Relaxed surfaces of OsSe2 (Pnnm)

Miller indices refer to the conventional cell with roughly a = 4.9 Å, b = 6.0 Å, c = 3.8 Å. A slab's termination, or an adsorbate's site, needn't be the most stable one. Unless it was free, the lattice is the bulk crystal's, which may come from another functional.

A (101) slab (10 Os and 20 Se atoms), relaxed in r2SCAN:
30
Lattice="5.9836 0 0 0 6.1957 0 0 0 27.6805" pbc="T T F"
Se 5.203 0.195 7.243
Se 3.772 3.293 7.243
Os 5.908 2.386 7.976
Os 3.068 5.483 7.976
Se 2.212 1.595 8.43
Se 0.78 4.693 8.43
Se 5.201 2.44 10.205
Se 3.774 5.538 10.205
Os 2.998 1.564 10.838
Os 5.978 4.662 10.838
Se 0.776 0.743 11.487
Se 2.215 3.841 11.487
Se 3.76 1.641 13.187
Se 5.215 4.739 13.187
Os 0 0.806 13.84
Os 2.992 3.904 13.84
Se 0.769 3.069 14.494
Se 2.223 6.167 14.494
Se 5.207 0.869 16.194
Se 3.768 3.967 16.194
Os 2.986 0.048 16.843
Os 0.006 3.146 16.843
Se 2.209 2.27 17.476
Se 0.782 5.368 17.476
Se 3.772 0.017 19.251
Se 5.203 3.115 19.251
Os 2.916 2.324 19.704
Os 0.076 5.422 19.704
Se 0.78 1.417 20.437
Se 2.211 4.514 20.437

A (110) slab (8 Os and 16 Se atoms), relaxed in r2SCAN:
24
Lattice="3.8026 0 0 0 7.7285 0 0 0 28.87" pbc="T T F"
Se 0 6.139 7.287
Se 1.901 1.608 8.159
Os 1.901 6.914 8.688
Os 0 3.052 8.866
Se 1.901 4.516 9.378
Se 0 7.201 10.29
Se 0 2.025 10.983
Se 1.901 4.714 11.954
Os 1.901 2.324 12.542
Os 0 6.187 12.538
Se 1.901 7.664 13.127
Se 0 2.607 14.11
Se 0 5.143 14.76
Se 1.901 0.087 15.743
Os 0 1.563 16.332
Os 1.901 5.427 16.328
Se 1.901 3.037 16.916
Se 0 5.726 17.887
Se 0 0.55 18.58
Se 1.901 3.235 19.492
Os 0 4.698 20.004
Os 1.901 0.837 20.182
Se 1.901 6.142 20.711
Se 0 1.612 21.583

A (100) slab (6 Os and 12 Se atoms), relaxed in r2SCAN:
18
Lattice="3.8026 0 0 0 5.9836 0 0 0 29.3953" pbc="T T F"
Se 1.901 5.786 7.097
Os 0 5.837 8.578
Se 0 3.605 9.451
Se 1.901 0.721 9.99
Os 1.901 2.949 11.023
Se 1.901 5.156 12.084
Se 0 2.182 12.405
Os 0 5.942 13.477
Se 0 3.723 14.533
Se 1.901 0.732 14.863
Os 1.901 2.95 15.918
Se 1.901 5.174 16.99
Se 0 2.165 17.311
Os 0 5.94 18.372
Se 0 3.713 19.405
Se 1.901 0.613 19.944
Os 1.901 2.845 20.817
Se 0 2.794 22.298

A (010) slab (6 Os and 12 Se atoms), relaxed in r2SCAN:
18
Lattice="3.8026 0 0 0 4.8914 0 0 0 30.8734" pbc="T T F"
Se 0 1.09 7.153
Os 1.901 2.359 8.067
Se 0 3.82 8.698
Se 1.901 1.39 10.176
Os 0 0.017 10.939
Se 1.901 3.516 11.721
Se 0 1.065 13.17
Os 1.901 2.458 13.944
Se 0 3.85 14.71
Se 1.901 1.405 16.163
Os 0 0.012 16.93
Se 1.901 3.511 17.704
Se 0 1.07 19.153
Os 1.901 2.463 19.935
Se 0 3.836 20.697
Se 1.901 1.374 22.175
Os 0 4.805 22.806
Se 1.901 3.535 23.721
